Relaxed crystal structures

In2SnSe3 (P3m1), relaxed in r2SCAN+rVV10:
{"group": "P3m1", "cell": {"a": 4.002, "c": 12.927}, "sites": [["Se", "1a", 0, 0, 0], ["In", "1b", "1/3", "2/3", 0.0977], ["In", "1b", "1/3", "2/3", 0.3134], ["Se", "1a", 0, 0, 0.4136], ["Sn", "1c", "2/3", "1/3", 0.6502], ["Se", "1b", "1/3", "2/3", 0.765]]}

Ga2SnS3 (P3m1), relaxed in r2SCAN+rVV10:
{"group": "P3m1", "cell": {"a": 3.62, "c": 12.715}, "sites": [["S", "1a", 0, 0, 0], ["Ga", "1b", "1/3", "2/3", 0.082], ["Ga", "1b", "1/3", "2/3", 0.2738], ["S", "1a", 0, 0, 0.3573], ["Sn", "1c", "2/3", "1/3", 0.6369], ["S", "1b", "1/3", "2/3", 0.7541]]}

Ga6Sn2GeSe9 (P31m), relaxed in r2SCAN+rVV10:
{"group": "P31m", "cell": {"a": 6.53, "c": 12.92}, "sites": [["Se", "3c", 0.3334, 0, 0], ["Ga", "3c", 0.6666, 0, 0.0886], ["Ga", "3c", 0.6664, 0, 0.2769], ["Se", "3c", 0.3328, 0, 0.3665], ["Sn", "2b", "1/3", "2/3", 0.6278], ["Ge", "1a", 0, 0, 0.6401], ["Se", "3c", 0.6783, 0, 0.749]]}

Ga2SnSe3 (P-3m1), no spin, relaxed in r2SCAN+rVV10:
{"group": "P-3m1", "cell": {"a": 3.851, "c": 24.355}, "sites": [["Sn", "2d", "1/3", "2/3", 0.0496], ["Se", "2c", 0, 0, 0.1116], ["Se", "2d", "2/3", "1/3", 0.2428], ["Ga", "2c", 0, 0, 0.2886], ["Ga", "2c", 0, 0, 0.3886], ["Se", "2d", "2/3", "1/3", 0.4342]]}

Ga2SnSe3 (P3m1), relaxed in r2SCAN:
{"group": "P3m1", "cell": {"a": 3.808, "c": 13.654}, "sites": [["Se", "1a", 0, 0, 0], ["Ga", "1b", "1/3", "2/3", 0.0829], ["Ga", "1b", "1/3", "2/3", 0.2616], ["Se", "1a", 0, 0, 0.3453], ["Sn", "1c", "2/3", "1/3", 0.6266], ["Se", "1b", "1/3", "2/3", 0.7416]]}

MgAl2SnS5 (P-3m1), relaxed in r2SCAN+rVV10:
{"group": "P-3m1", "cell": {"a": 3.727, "c": 32.769}, "sites": [["Sn", "2d", "1/3", "2/3", 0.0398], ["S", "2c", 0, 0, 0.0827], ["S", "2d", "2/3", "1/3", 0.1789], ["Al", "2c", 0, 0, 0.2074], ["S", "2c", 0, 0, 0.2732], ["Mg", "2d", "2/3", "1/3", 0.3149], ["S", "2d", "1/3", "2/3", 0.3565], ["Al", "2d", "1/3", "2/3", 0.4224], ["S", "2d", "2/3", "1/3", 0.4508]]}

Ga2SnSe3 (P63mc), relaxed in r2SCAN+rVV10:
{"group": "P6_3mc", "cell": {"a": 3.791, "c": 26.004}, "sites": [["Se", "2a", 0, 0, 0], ["Ga", "2b", "1/3", "2/3", 0.0436], ["Ga", "2b", "1/3", "2/3", 0.1372], ["Se", "2a", 0, 0, 0.1814], ["Sn", "2b", "1/3", "2/3", 0.3154], ["Se", "2b", "2/3", "1/3", 0.376]]}

Ga2SnSe3 (R3m), relaxed in r2SCAN+rVV10:
{"group": "R3m", "cell": {"a": 3.789, "c": 39.065}, "sites": [["Se", "3a", 0, 0, 0], ["Ga", "3a", 0, 0, 0.6957], ["Ga", "3a", 0, 0, 0.758], ["Se", "3a", 0, 0, 0.1208], ["Sn", "3a", 0, 0, 0.8768], ["Se", "3a", 0, 0, 0.5839]]}
